Relaxed structures: amorphous SiO2/HfO2 with an oxide layer of 75% Li and 25% Be

Each slab has the added oxide between SiO2 below and HfO2 above. Learned potentials melted, quenched and relaxed it. DFT then relaxed only its middle, for up to 12 steps.

A slab (Be2Hf24Li6O101Si24), relaxed in r2SCAN:
157
Lattice="10.5 0 0 0 10.5 0 0 0 28" pbc="T T F"
O 2.17 0.05 5.499
O 4.675 0.869 5.524
O 9.89 1.242 5.458
O 7.197 1.579 5.701
O 4.207 8.718 5.86
O 5.341 3.475 5.979
Si 3.661 10.243 6.128
Si 0.76 0.581 6.151
Si 5.706 1.906 6.244
O 4.379 6.017 6.238
O 2.787 3.875 6.34
Si 8.631 1.666 6.451
Si 4.265 4.461 6.693
Si 4.683 7.5 6.851
O 0.191 9.733 6.858
O 8.65 3.185 7.04
O 0.354 4.46 7.009
O 1.183 1.843 7.076
O 6.298 7.531 7.112
Si 1.56 3.396 7.288
O 8.454 5.859 7.415
Si 9.352 4.511 7.644
O 8.646 0.603 7.694
O 3.704 10.429 7.754
O 5.608 1.663 7.861
Si 7.62 7.162 7.999
O 8.622 8.437 7.996
Si 9.533 9.768 8
O 3.813 7.754 8.206
O 4.452 4.374 8.317
Si 4.726 0.668 8.784
O 2.054 3.38 8.833
O 9.582 4.357 9.24
Si 3.583 3.404 9.375
O 10.334 9.711 9.405
O 7.035 6.817 9.468
O 5.756 10.201 9.493
O 4.015 1.84 9.699
Si 3.447 7.78 9.8
O 2.466 9.063 10.071
O 2.615 6.493 10.341
O 4.838 7.773 10.645
Si 1.005 9.673 10.56
O 3.56 4.101 10.827
Si 9.872 4.821 10.769
Si 6.426 7.442 10.842
O 7.901 0.833 10.925
Si 6.642 10.365 10.862
O 1.078 0.649 11.126
Li 7.413 2.585 11.131
O 0.958 4.639 11.111
O 7.223 8.864 11.108
Li 9.893 1.515 11.297
Si 2.461 5.208 11.319
O 9.225 6.174 11.254
O 9.095 3.568 11.575
O 0.405 8.619 11.685
O 5.449 0.227 11.904
Li 8.901 9.56 11.986
Li 2.576 1.075 12.096
O 6.723 6.565 12.142
Be 8.307 6.455 12.536
O 2.855 5.412 12.894
O 7.103 3.058 12.997
Si 8.59 3.765 13.148
Si 0.107 7.867 13.094
O 0.579 6.336 13.262
O 8.975 7.914 13.307
Si 5.449 0.197 13.527
O 8.418 5.264 13.648
Li 5.801 6.037 13.719
O 2.357 0.395 13.774
O 9.652 10.475 13.762
O 5.008 1.75 13.917
O 9.655 2.878 13.951
O 6.962 10.474 14.031
Si 1.773 5.631 14.12
O 4.535 9.561 14.147
Si 6.053 2.944 14.268
O 0.891 8.55 14.333
O 1.228 4.238 14.702
O 5.547 4.417 14.723
Be 3.197 9.962 14.674
Hf 0.787 0.172 14.869
Hf 8.34 9.418 14.895
Si 0.09 3.234 15.253
Li 8.524 6.152 15.327
O 2.293 6.51 15.363
O 7.229 7.8 15.381
O 6.885 2.519 15.587
O 0.8 1.911 15.794
O 2.419 9.676 16.063
Hf 1.156 7.874 16.331
O 10.085 9.473 16.331
O 9.571 3.684 16.393
O 10.065 6.661 16.433
O 4.628 2.646 16.752
Hf 6.008 4.331 16.834
O 5.001 6.257 16.752
O 5.116 9.774 16.831
O 7.723 10.379 16.807
Hf 6.112 1.181 17.033
Hf 6.127 7.969 17.044
O 7.583 5.49 17.184
O 2.457 7.857 17.919
O 7.176 2.7 17.986
O 2.478 4.512 18.036
Hf 9.112 6.358 18.149
Hf 3.485 9.773 18.092
O 2.463 0.971 18.233
Hf 9.123 2.871 18.16
Hf 3.584 6.144 18.239
O 7.765 8.057 18.201
Hf 9.127 9.679 18.168
Hf 3.368 2.726 18.291
O 9.867 1.05 18.603
O 5.005 1.011 18.725
O 4.995 4.509 18.669
O 4.871 8.014 18.734
O 10.296 8.085 18.673
O 9.966 4.597 18.773
O 3.729 2.788 20.339
O 8.98 2.782 20.335
O 3.722 6.297 20.343
O 8.974 6.292 20.335
O 3.72 9.795 20.34
O 8.97 9.792 20.333
O 1.007 2.789 20.527
O 6.257 2.79 20.527
O 1 6.292 20.534
O 6.249 6.293 20.536
O 0.998 9.793 20.534
O 6.248 9.791 20.535
Hf 5.135 1.042 20.822
Hf 10.386 1.042 20.819
Hf 5.14 4.539 20.823
Hf 10.391 4.537 20.818
Hf 5.133 8.043 20.828
Hf 10.385 8.043 20.82
Hf 2.473 2.79 21.921
Hf 7.724 2.787 21.918
Hf 2.471 6.292 21.924
Hf 7.724 6.29 21.92
Hf 2.469 9.793 21.924
Hf 7.721 9.79 21.92
O 1.321 1.045 22.349
O 3.764 1.042 22.296
O 6.574 1.043 22.348
O 9.014 1.037 22.293
O 1.327 4.539 22.347
O 3.768 4.541 22.292
O 6.579 4.538 22.348
O 9.018 4.536 22.286
O 1.322 8.042 22.347
O 3.762 8.047 22.3
O 9.014 8.042 22.29
O 6.574 8.041 22.35

A slab (Be2Hf24Li6O101Si24), relaxed in r2SCAN:
157
Lattice="10.5 0 0 0 10.5 0 0 0 27" pbc="T T F"
O 2.688 8.373 5.025
O 8.114 7.74 5.122
O 5.634 8.903 5.064
O 0.233 7.231 5.346
O 8.917 5.226 5.357
O 9.83 2.774 5.569
O 2.514 5.866 5.694
Si 4.132 8.754 5.726
O 1.936 1.716 5.845
O 7.098 3.295 5.773
Si 9.237 6.753 5.784
Si 1.753 7.309 5.872
Si 7.04 8.724 5.868
O 4.581 2.198 6.034
O 4.945 4.82 6.015
Si 8.638 3.799 6.07
O 7.721 10.191 6.088
O 3.812 10.216 6.334
O 10.269 0.332 6.441
Si 0.407 1.832 6.396
Si 5.612 3.394 6.438
Si 3.354 1.25 6.546
Si 3.883 5.871 6.59
O 4.424 7.41 6.614
Si 8.854 0.055 7.2
O 9.16 6.843 7.407
O 6.888 8.104 7.39
O 1.863 7.658 7.491
O 8.757 3.938 7.697
O 0.353 2.418 7.935
O 5.71 3.415 8.043
O 3.043 1.366 8.114
O 8.46 1.379 8.05
O 3.432 5.638 8.145
O 9.001 9.326 8.245
Si 8.254 7.881 8.262
Si 9.342 2.672 8.528
Si 2.546 6.866 8.77
O 3.411 8.013 9.504
Si 3.672 1.375 9.638
Si 5.716 3.552 9.641
O 4.825 0.345 9.722
O 7.974 7.138 9.687
O 1.542 6.218 9.862
Li 6.542 0.277 10.024
O 4.264 2.94 10.134
O 9.406 2.913 10.109
O 6.223 5.028 10.136
O 6.804 2.485 10.198
Si 6.848 6.454 10.677
O 5.714 7.574 10.665
O 8.352 0.557 10.803
O 2.417 1.303 10.79
Si 8.19 2.145 10.949
Si 4.161 7.861 10.922
Li 0.619 3.179 11.196
O 0.383 9.946 11.264
Si 2.035 5.817 11.373
O 2.167 4.224 11.515
O 3.495 6.542 11.631
Be 9.425 10.276 11.634
O 4.119 9.181 11.794
Si 1.369 0.536 11.87
O 7.386 6.333 12.217
O 0.384 1.731 12.44
O 8.209 2.77 12.403
O 0.993 6.364 12.461
Hf 3.49 2.983 12.571
O 4.664 1.25 12.708
Si 4.06 10.283 12.957
O 8.978 10.285 13.136
O 2.393 10.489 13.083
Li 6.282 2.64 13.224
O 4.886 4.028 13.199
Si 7.31 6.487 13.844
Hf 9.25 1.77 13.851
Li 4.045 6.04 14.009
Si 1.273 6.725 14.046
O 2.322 2.897 14.123
O 4.786 9.58 14.242
O 2.688 7.398 14.312
O 0.13 7.861 14.358
O 7.601 8.037 14.37
O 8.392 5.435 14.469
O 5.858 6.267 14.542
O 7.356 1.799 14.62
Li 2.261 9.159 14.668
Hf 9.307 9.185 14.786
O 1.1 5.362 14.912
Be 1.752 3.974 15.005
O 10.264 0.513 15.201
O 9.769 3.231 15.216
Si 8.853 4.479 15.728
Hf 5.979 8.986 15.676
O 7.686 10.124 16.022
O 3.751 5.447 16.143
O 2.36 10.393 16.14
Hf 5.771 5.114 16.316
Hf 1.143 1.444 16.416
Hf 6.575 1.781 16.405
O 7.454 3.854 16.355
O 1.773 3.397 16.509
O 5.025 3.075 16.621
O 5.257 0.224 16.683
Li 0.889 5.083 16.862
O 9.539 5.389 16.908
O 7.059 6.607 16.875
O 9.686 8.615 16.86
O 4.664 8.287 16.997
Hf 3.411 3.61 17.715
Hf 8.716 7.108 17.72
Hf 3.541 10.128 17.669
O 10.443 1.004 17.841
Hf 3.554 6.741 17.777
Hf 8.821 10.362 17.809
O 7.527 1.417 18.12
O 2.73 1.595 18.1
O 4.99 5.265 18.209
O 2.201 5.244 18.278
O 2.443 8.492 18.261
O 7.61 8.71 18.351
O 3.51 3.359 19.883
O 8.761 3.351 19.885
O 3.516 6.851 19.883
O 8.765 6.854 19.882
O 3.515 10.349 19.885
O 8.764 10.351 19.884
O 0.985 3.352 20.08
O 6.235 3.353 20.079
O 0.991 6.854 20.074
O 6.24 6.854 20.082
O 0.988 10.353 20.08
O 6.238 10.351 20.076
Hf 2.101 1.603 20.369
Hf 7.352 1.603 20.369
Hf 2.104 5.104 20.367
Hf 7.352 5.103 20.368
Hf 2.107 8.604 20.369
Hf 7.357 8.603 20.37
Hf 4.764 3.353 21.466
Hf 10.015 3.351 21.469
Hf 4.769 6.852 21.468
Hf 10.022 6.852 21.464
Hf 4.772 10.351 21.467
Hf 10.019 10.35 21.468
O 3.475 1.608 21.838
O 8.724 1.603 21.842
O 3.472 5.106 21.843
O 8.725 5.106 21.839
O 3.48 8.602 21.843
O 8.731 8.604 21.842
O 0.665 1.601 21.896
O 5.915 1.601 21.892
O 0.665 5.103 21.89
O 5.914 5.101 21.893
O 0.672 8.601 21.891
O 5.921 8.604 21.894

A slab (Be2Hf24Li6O101Si24), relaxed in r2SCAN:
157
Lattice="10.5 0 0 0 10.5 0 0 0 28" pbc="T T F"
O 8.064 9.692 5.404
O 6.904 7.275 5.645
O 8.141 2.042 5.845
O 1.685 6.778 5.915
O 9.667 7.594 5.92
O 1.143 9.414 5.909
O 4.306 6.373 6.042
Si 8.178 8.204 6.109
O 1.596 1.596 6.223
O 2.412 4.269 6.283
Si 8.206 0.493 6.399
Si 0.683 7.931 6.443
O 10.346 3.455 6.598
Si 2.838 5.842 6.569
Si 5.647 7.048 6.698
Si 0.858 0.258 6.791
O 9.749 0.4 6.913
Si 1.409 3.101 6.856
Si 8.802 3.103 6.922
O 8.108 4.556 7.097
O 5.395 8.51 7.427
O 6.993 0.261 7.494
O 7.948 8.412 7.73
O 6.148 6.028 7.846
O 0.767 7.976 8.073
O 2.857 6.079 8.163
Si 6.639 9.309 8.162
O 8.52 2.298 8.319
O 1.36 10.481 8.314
O 1.627 2.932 8.443
Si 7.375 5.182 8.414
Li 4.944 1.445 8.848
Si 0.899 9.18 9.164
O 6.852 3.969 9.348
O 8.339 6.118 9.354
Li 0.16 6.218 9.382
Si 7.596 2.495 9.662
Si 3.049 5.965 9.742
O 6.326 8.908 9.694
O 6.403 1.508 9.847
O 3.911 0.522 9.872
O 4.379 6.829 9.958
O 10.07 9.397 10.017
Si 1.713 3.398 10.054
O 3.039 4.374 10.121
O 2.151 9.025 10.175
O 1.729 6.569 10.389
O 0.361 4.32 10.48
Si 5.419 7.874 10.586
Si 3.315 9.957 10.817
O 8.648 2.357 10.913
Si 7.955 6.406 10.945
O 1.808 2.228 11.145
O 6.431 6.795 11.275
Li 5.406 1.717 11.42
O 8.748 7.711 11.359
O 4.514 8.91 11.469
Si 9.347 9.224 11.471
O 8.178 10.314 11.591
O 8.562 5.119 11.72
Si 10.176 4.803 11.935
Be 1.621 6.864 11.885
Si 8.23 1.361 12.185
O 2.777 0.03 12.27
O 0.25 6.283 12.365
Si 2.636 1.712 12.519
O 4.061 2.376 12.589
O 6.889 1.97 12.78
O 2.56 7.478 12.811
O 10.248 8.976 12.778
O 10.404 3.825 13.134
Be 10.029 7.472 13.141
O 9.425 1.185 13.282
Li 7.538 3.86 13.519
Hf 3.722 8.746 13.653
Li 5.326 1.847 13.805
O 1.729 1.827 13.859
O 6.716 5.463 14.078
O 4.97 10.455 14.119
O 5.093 7.437 14.192
O 9.164 7.128 14.373
Hf 10.434 2.405 14.503
Li 9.377 9.923 14.466
O 7.258 9.26 14.822
Hf 4.92 5.268 14.936
O 8.502 3.186 14.974
O 3.075 4.521 15.002
Hf 7.067 7.221 14.997
Si 6.075 10.27 15.25
O 2.811 8.92 15.364
O 6.7 1.228 15.703
Si 8.072 2.042 16.002
O 5.629 3.795 16.016
Si 9.653 7.38 15.965
O 10.105 8.932 16.013
O 9.444 1.137 16.063
O 0.556 3.172 16.505
O 0.338 6.433 16.498
O 5.411 6.495 16.475
O 8.196 7.084 16.637
O 5.3 9.816 16.648
Hf 2.481 3.767 16.665
Hf 3.201 9.498 17.107
O 1.658 0.062 17.303
O 3.744 2.518 17.376
O 7.874 2.757 17.501
Hf 10.257 10.013 17.736
Hf 5.615 3.023 17.849
O 2.782 5.315 17.866
O 8.242 10.027 17.866
O 2.845 7.781 18.046
Hf 9.829 3.062 18.14
Hf 4.529 6.507 18.245
Hf 1.127 6.556 18.325
Hf 6.47 9.938 18.439
O 0.123 8.269 18.741
O 5.624 1.188 18.771
O 10.311 1.338 18.807
O 5.308 4.738 18.795
O 0.052 4.795 18.798
O 5.375 8.254 18.821
O 1.463 3.012 20.474
O 6.718 3.009 20.483
O 1.467 6.508 20.474
O 6.718 6.502 20.479
O 1.463 10.005 20.474
O 6.712 10.011 20.481
O 4.188 3.008 20.668
O 9.439 3.012 20.679
O 4.191 6.508 20.676
O 9.439 6.511 20.671
O 4.186 10.011 20.676
O 9.432 10.008 20.666
Hf 0.048 1.258 20.954
Hf 5.303 1.26 20.965
Hf 0.053 4.762 20.96
Hf 5.305 4.757 20.962
Hf 0.052 8.262 20.956
Hf 5.301 8.259 20.962
Hf 2.715 3.007 22.058
Hf 7.966 3.009 22.069
Hf 2.715 6.507 22.062
Hf 7.968 6.508 22.064
Hf 2.712 10.008 22.061
Hf 7.966 10.007 22.063
O 1.416 1.258 22.427
O 6.669 1.262 22.442
O 1.417 4.763 22.437
O 6.669 4.758 22.44
O 1.419 8.26 22.431
O 6.672 8.258 22.433
O 3.857 1.263 22.486
O 9.111 1.254 22.482
O 3.859 4.754 22.481
O 9.113 4.763 22.487
O 3.86 8.257 22.487
O 9.114 8.261 22.484

A slab (Be2Hf24Li6O101Si24), relaxed in r2SCAN:
157
Lattice="10.5 0 0 0 10.5 0 0 0 28" pbc="T T F"
O 3.106 8.949 5.458
O 0.48 10.253 5.487
O 5.95 8.423 5.609
O 4.925 0.256 5.938
O 8.492 9.428 6.045
Si 4.584 9.181 6.136
O 8.967 1.576 6.187
Si 1.683 9.349 6.181
O 7.892 6.78 6.284
Si 9.61 0.079 6.365
Si 7.364 8.308 6.453
O 0.907 7.991 6.574
O 6.48 2.259 6.701
O 8.209 4.13 6.877
O 10.202 5.732 6.996
Si 5.309 1.259 7.142
Si 8.014 2.541 7.109
Si 8.597 5.654 7.228
O 3.987 2.076 7.511
O 2.145 10.183 7.493
Si 0.682 6.831 7.652
O 4.511 8.769 7.73
O 10.131 0.107 7.923
O 2.105 6.207 8.024
O 7.072 8.589 8.036
O 5.833 0.377 8.405
Si 1.116 0.447 8.486
O 1.533 2.036 8.471
O 8.243 2.182 8.681
Si 3.064 2.583 8.709
Si 5.747 9.278 8.675
O 3.358 4.165 8.777
O 8.265 6.064 8.778
O 0.012 7.313 9.057
Si 2.675 5.5 9.344
Li 8.836 7.873 9.289
O 3.66 6.685 9.928
O 1.346 0.073 10.054
O 7.097 4.043 10.097
O 3.321 1.873 10.216
Si 7.916 2.635 10.228
Si 7.55 5.594 10.19
O 5.416 8.876 10.153
O 6.16 6.407 10.333
O 1.843 4.883 10.602
Si 4.934 7.368 10.651
Li 10.394 6.361 10.766
O 9.351 2.995 10.868
Si 2.09 1.106 11.102
Li 5.29 1.086 11.13
O 7.125 1.607 11.187
O 8.575 6.098 11.273
O 1.012 2.105 11.754
O 2.867 0.272 12.241
Si 2.122 5.011 12.23
O 4.742 7.83 12.176
Si 10.061 2.677 12.288
O 3.56 5.677 12.461
O 0.864 6.007 12.492
O 5.304 0.669 13.014
Li 7.856 6.144 12.983
O 9.339 1.549 13.171
O 9.915 4.042 13.199
O 2.141 3.795 13.267
Si 3.848 7.043 13.263
Hf 7.294 1.187 13.435
Si 3.806 0.548 13.575
O 2.447 7.771 13.584
Si 10.412 5.543 13.743
O 9.335 6.721 13.946
O 3.333 1.848 14.331
O 6.835 5.26 14.296
Li 9.46 9.038 14.25
O 7.72 10.092 14.438
O 4.683 6.894 14.587
O 7.102 2.569 14.722
O 3.532 9.818 14.655
Si 2.662 3.261 14.77
Si 2.189 8.813 14.786
O 0.758 9.52 14.778
O 0.724 5.378 15.083
Si 6.113 6.437 15.144
Li 10.056 1.936 15.163
O 7.262 7.593 15.167
Be 8.779 7.007 15.413
O 3.758 4.17 15.465
O 1.417 2.881 15.786
Hf 7.442 4.085 15.991
O 2.393 8.209 16.293
O 9.297 8.3 16.264
Hf 7.251 9.411 16.351
O 9.214 3.142 16.478
O 8.914 5.745 16.472
O 9.197 0.398 16.631
O 5.976 5.71 16.591
O 5.453 8.384 16.613
O 5.657 0.387 16.68
O 2.115 0.276 16.856
Hf 0.311 4.517 16.87
Hf 0.323 9.678 16.924
Be 3.529 4.359 17
Hf 3.941 9.695 17.059
O 2.215 5.214 17.214
O 6.801 3.213 17.614
O 3.782 2.979 17.819
Hf 9.166 1.771 18.12
Hf 2.129 1.852 18.146
O 7.476 8.395 18.129
Hf 5.613 1.782 18.182
Hf 2.236 6.967 18.193
Hf 5.687 7.024 18.214
Hf 9.055 7.07 18.172
O 0.482 8.215 18.248
O 0.472 2.986 18.294
O 3.788 8.315 18.475
O 0.281 0.495 18.622
O 0.201 5.747 18.577
O 3.898 0.543 18.658
O 7.414 0.794 18.669
O 4.057 5.819 18.656
O 7.418 5.92 18.737
O 2.141 1.73 20.292
O 5.642 1.73 20.296
O 9.142 1.731 20.296
O 2.143 6.982 20.301
O 5.642 6.978 20.299
O 9.146 6.982 20.298
O 2.146 4.455 20.491
O 5.644 4.451 20.492
O 9.145 4.455 20.496
O 2.145 9.703 20.494
O 5.645 9.701 20.49
O 9.144 9.703 20.492
Hf 0.393 0.318 20.777
Hf 3.896 0.316 20.776
Hf 7.396 0.318 20.779
Hf 0.395 5.57 20.783
Hf 3.895 5.569 20.781
Hf 7.395 5.567 20.78
Hf 2.144 2.98 21.878
Hf 5.644 2.979 21.882
Hf 9.144 2.98 21.881
Hf 2.143 8.232 21.886
Hf 5.644 8.231 21.882
Hf 9.144 8.231 21.883
O 0.394 1.685 22.249
O 3.894 1.684 22.247
O 7.395 1.684 22.253
O 0.397 4.125 22.305
O 3.894 4.126 22.306
O 7.393 4.125 22.307
O 0.393 6.936 22.257
O 3.896 6.935 22.254
O 7.395 6.935 22.252
O 0.394 9.379 22.305
O 3.895 9.377 22.306
O 7.393 9.376 22.307

A slab (Be2Hf24Li6O101Si24), relaxed in r2SCAN:
157
Lattice="10.5 0 0 0 10.5 0 0 0 28" pbc="T T F"
O 5.563 3.87 5.48
O 8.309 4.967 5.495
O 2.836 3.386 5.715
O 0.028 6.51 5.754
O 0.514 9.245 5.87
O 0.252 3.848 5.978
O 1.137 1.319 6.172
Si 7.028 4.199 6.182
Si 9.777 5.136 6.216
O 6.629 0.207 6.375
O 9.182 0.542 6.394
O 7.637 2.713 6.391
Si 4.324 3.213 6.356
O 4.456 1.588 6.485
Si 1.472 2.885 6.451
O 4.326 9.26 6.534
Si 0.607 7.782 6.584
Si 0.201 0.11 6.705
Si 5.103 0.162 6.927
Si 7.81 1.194 6.89
O 2.194 7.564 6.902
O 6.644 5.121 7.477
Si 3.623 8.075 7.473
O 4.559 6.758 7.686
O 4.365 4.037 7.779
O 9.522 5.233 7.803
O 10.154 7.907 7.907
O 1.792 2.909 8.043
Si 5.218 5.362 8.245
O 0.399 10.289 8.326
O 5.194 0.178 8.534
O 7.838 1.337 8.492
O 3.38 8.829 8.898
Si 10.381 8.952 9.139
Si 9.439 4.839 9.32
O 8.556 3.523 9.415
Si 1.666 3.505 9.544
Si 4.673 9.618 9.618
O 0.505 4.639 9.699
O 5.793 5.49 9.759
Si 8.013 2.102 9.878
O 6.054 8.811 9.934
O 8.848 8.911 9.891
O 3.033 4.178 10.13
O 8.548 5.859 10.195
O 0.893 8.517 10.293
O 1.218 2.298 10.525
O 6.626 2.191 10.699
Si 7.036 5.705 10.816
Si 7.444 8.706 10.824
O 9.184 1.577 10.875
O 4.079 10.292 10.955
O 6.983 7.186 11.531
Si 0.012 2.235 11.616
Si 3.586 4.383 11.654
Si 1.178 7.991 11.811
O 6.916 4.489 11.903
O 4.332 5.767 11.932
O 0.831 6.391 11.877
O 2.8 8.2 12.028
O 7.614 9.706 12.03
Si 6.233 2.979 12.084
O 4.577 3.154 12.099
Li 9.35 10.338 12.092
O 10.275 3.779 12.195
Si 3.57 9.625 12.355
O 2.285 4.242 12.633
O 0.251 1.144 12.715
Si 0.805 4.965 12.688
O 0.43 8.938 12.885
O 2.629 0.134 13.142
O 4.907 9.114 13.14
Li 6.519 0.023 13.235
Hf 4.959 7.085 13.27
O 6.638 2.189 13.41
Be 1.04 10.477 13.406
Li 3.373 1.821 13.601
O 0.565 5.386 14.22
O 6.296 6.338 14.513
O 3.542 6.714 14.496
Li 10.44 8.71 14.825
O 0.495 0.076 14.927
Li 7.552 3.287 14.884
O 3.959 1.487 15.401
Hf 1.931 6.083 15.456
Be 5.543 1.442 15.564
Li 4.881 4.792 15.647
O 6.096 0.055 16.005
O 8.48 4.826 15.988
O 8.844 8.065 15.99
O 6.072 2.841 16.075
Hf 7.447 6.54 16.11
O 1.54 7.947 16.141
O 3.045 4.587 16.162
Hf 0.592 1.026 16.519
Si 3.382 1.264 16.889
O 9.679 2.467 16.986
O 0.78 5.505 17.144
O 2.442 10.411 17.068
O 2.165 2.333 17.192
O 6.117 7.823 17.216
O 6.011 5.25 17.328
O 9.885 0.008 17.692
Hf 9.496 4.698 17.701
Hf 2.392 8.448 17.821
Hf 5.977 10.001 17.841
O 4.613 1.282 17.947
Hf 9.303 8.365 17.883
Hf 5.97 3.075 17.974
Hf 2.326 4.358 18.003
O 3.302 6.544 17.986
O 8.593 6.485 18.048
O 7.119 1.246 18.28
Hf 5.223 6.633 18.491
Hf 8.963 1.575 18.64
O 7.882 3.589 18.714
O 4.203 3.885 18.732
O 0.655 8.5 18.734
O 4.295 8.895 18.658
O 7.691 9.172 18.724
O 0.523 3.671 18.815
O 2.367 10.453 20.345
O 5.872 10.45 20.344
O 9.371 10.454 20.345
O 2.376 5.203 20.358
O 5.875 5.202 20.358
O 9.378 5.208 20.364
O 2.371 2.676 20.55
O 5.874 2.675 20.547
O 2.376 7.923 20.542
O 5.874 7.921 20.543
O 9.374 2.68 20.553
O 9.375 7.926 20.551
Hf 0.624 3.794 20.846
Hf 4.124 3.791 20.838
Hf 7.624 3.794 20.844
Hf 0.626 9.042 20.827
Hf 4.125 9.04 20.825
Hf 7.623 9.039 20.829
Hf 2.371 1.201 21.933
Hf 5.872 1.201 21.932
Hf 9.371 1.201 21.934
Hf 2.377 6.457 21.94
Hf 5.875 6.455 21.941
Hf 9.377 6.458 21.947
O 0.632 5.161 22.322
O 4.127 5.16 22.313
O 7.625 5.16 22.319
O 0.619 10.407 22.302
O 4.122 10.408 22.296
O 7.621 10.407 22.301
O 0.622 2.348 22.367
O 4.122 2.349 22.362
O 7.621 2.349 22.366
O 0.629 7.604 22.36
O 4.125 7.605 22.361
O 7.623 7.603 22.362

A slab (Be2Hf24Li6O101Si24), relaxed in r2SCAN:
157
Lattice="10.5 0 0 0 10.5 0 0 0 28" pbc="T T F"
O 8.124 0.929 5.47
O 7.974 6.078 5.614
O 0.269 1.223 5.742
O 9.106 3.44 5.671
O 7.489 8.835 5.687
O 5.513 0.102 5.783
Si 9.298 1.867 6.108
Si 7.098 10.354 6.132
O 2.879 0.58 6.282
O 4.642 2.486 6.375
Si 8.251 4.642 6.393
O 5.643 7.14 6.407
Si 7.268 7.373 6.368
O 1.047 9.253 6.547
O 6.774 4.021 6.592
O 4.247 4.987 6.629
Si 1.318 0.357 6.663
Si 4.408 0.924 6.667
O 2.831 7.26 6.726
Si 4.265 6.544 7.05
Si 5.257 3.793 7.061
Si 1.547 7.996 7.453
O 7.22 0.104 7.744
O 9.171 1.807 7.728
O 0.276 7.023 7.736
O 9.016 5.047 7.782
O 8.074 7.434 7.801
O 1.049 0.831 8.199
O 4.71 0.629 8.257
Si 9.333 6.546 8.356
O 5.75 8.758 8.56
O 5.366 3.629 8.674
O 4.401 6.579 8.671
Si 6.03 10.327 8.797
Si 10.263 1.562 8.881
O 2.059 8.61 8.861
O 2.837 3.448 9.234
O 0.248 3.05 9.396
Si 4.986 7.728 9.643
Si 4.363 3.503 9.918
O 9.343 6.871 9.911
Si 1.654 2.959 10.193
O 6.431 0.182 10.273
O 10.094 0.733 10.325
Si 2.168 8.411 10.451
O 2.053 1.45 10.559
O 3.79 8.362 10.593
O 4.662 2.136 10.746
O 5.926 7.065 10.794
O 4.521 4.766 10.905
O 1.301 7.108 10.936
Li 7.875 3.953 11.339
Si 10.224 6.82 11.257
O 1.488 9.563 11.348
Si 0.936 0.589 11.371
Si 5.873 1.251 11.378
O 7.05 2.267 11.728
O 1.473 3.654 11.698
O 10.023 5.307 11.7
Si 5.49 5.769 11.795
O 9.299 2.986 12.307
O 6.814 5.078 12.296
O 9.555 7.763 12.383
Si 10.492 4.003 12.479
Li 6.318 8.881 12.517
O 5.64 0.23 12.614
Be 8.201 2.008 12.719
O 0.968 1.181 12.861
O 4.567 6.338 12.991
O 4.021 1.884 13.731
Hf 2.323 2.725 13.688
Si 9.012 7.546 13.925
O 7.845 1.238 13.986
O 0.522 4.152 13.977
Li 7.025 4.423 13.99
O 7.478 8.175 14.016
Hf 5.771 1.153 14.446
O 9.032 5.998 14.364
Li 1.35 8.662 14.391
O 3.065 4.293 14.85
O 10.019 8.443 14.834
Hf 3.933 6.245 14.875
O 2.594 7.541 15.091
O 6.204 3.035 15.157
Be 8.644 1.482 15.292
O 6.105 9.944 15.433
O 1.79 2.062 15.454
Si 6.676 8.431 15.5
O 9.194 2.861 15.575
O 5.498 7.346 15.599
Hf 9.765 4.629 15.686
O 3.627 0.22 16.329
O 8.655 0.365 16.398
Si 2.127 0.835 16.45
O 1.082 10.1 16.468
O 7.853 8.208 16.629
O 1.004 4.823 16.721
O 4.463 5.164 16.726
O 7.881 5.157 16.672
Hf 9.749 9.159 16.744
Li 2.767 8.672 16.792
Hf 2.839 3.704 16.912
Hf 6.291 3.751 17.038
O 4.572 2.634 17.491
O 10.003 7.383 17.742
O 2.176 1.802 17.797
O 7.427 2.448 17.923
O 2.72 7.208 18.035
Hf 7.996 6.42 18.246
Hf 7.856 0.643 18.291
Hf 4.234 0.737 18.295
Hf 1.004 6.09 18.344
Hf 4.566 6.393 18.396
O 6.212 7.404 18.477
O 6.066 10.364 18.63
Li 1.029 0.389 18.677
O 2.67 4.691 18.724
O 9.592 10.056 18.685
O 6.171 4.894 18.77
O 9.654 5.11 18.808
O 2.812 10.006 18.818
O 0.926 0.801 20.414
O 4.426 0.808 20.411
O 7.926 0.808 20.413
O 0.93 6.05 20.418
O 4.427 6.059 20.415
O 7.926 6.06 20.418
O 0.928 3.525 20.608
O 4.427 3.533 20.611
O 7.93 3.534 20.606
O 0.927 8.774 20.599
O 4.428 8.781 20.613
O 7.926 8.781 20.611
Hf 2.677 4.646 20.9
Hf 9.681 4.648 20.899
Hf 6.178 4.65 20.896
Hf 2.676 9.895 20.892
Hf 6.176 9.898 20.898
Hf 9.678 9.897 20.893
Hf 0.926 2.057 21.999
Hf 4.426 2.06 21.996
Hf 7.927 2.064 21.995
Hf 0.927 7.312 21.997
Hf 4.426 7.31 22.002
Hf 7.926 7.313 22.002
O 2.675 0.765 22.364
O 6.174 0.77 22.367
O 9.676 0.767 22.366
O 2.675 3.207 22.429
O 6.179 3.21 22.421
O 9.677 3.209 22.426
O 2.679 6.017 22.372
O 6.175 6.019 22.37
O 9.677 6.019 22.371
O 2.672 8.46 22.423
O 6.177 8.461 22.43
O 9.681 8.462 22.422
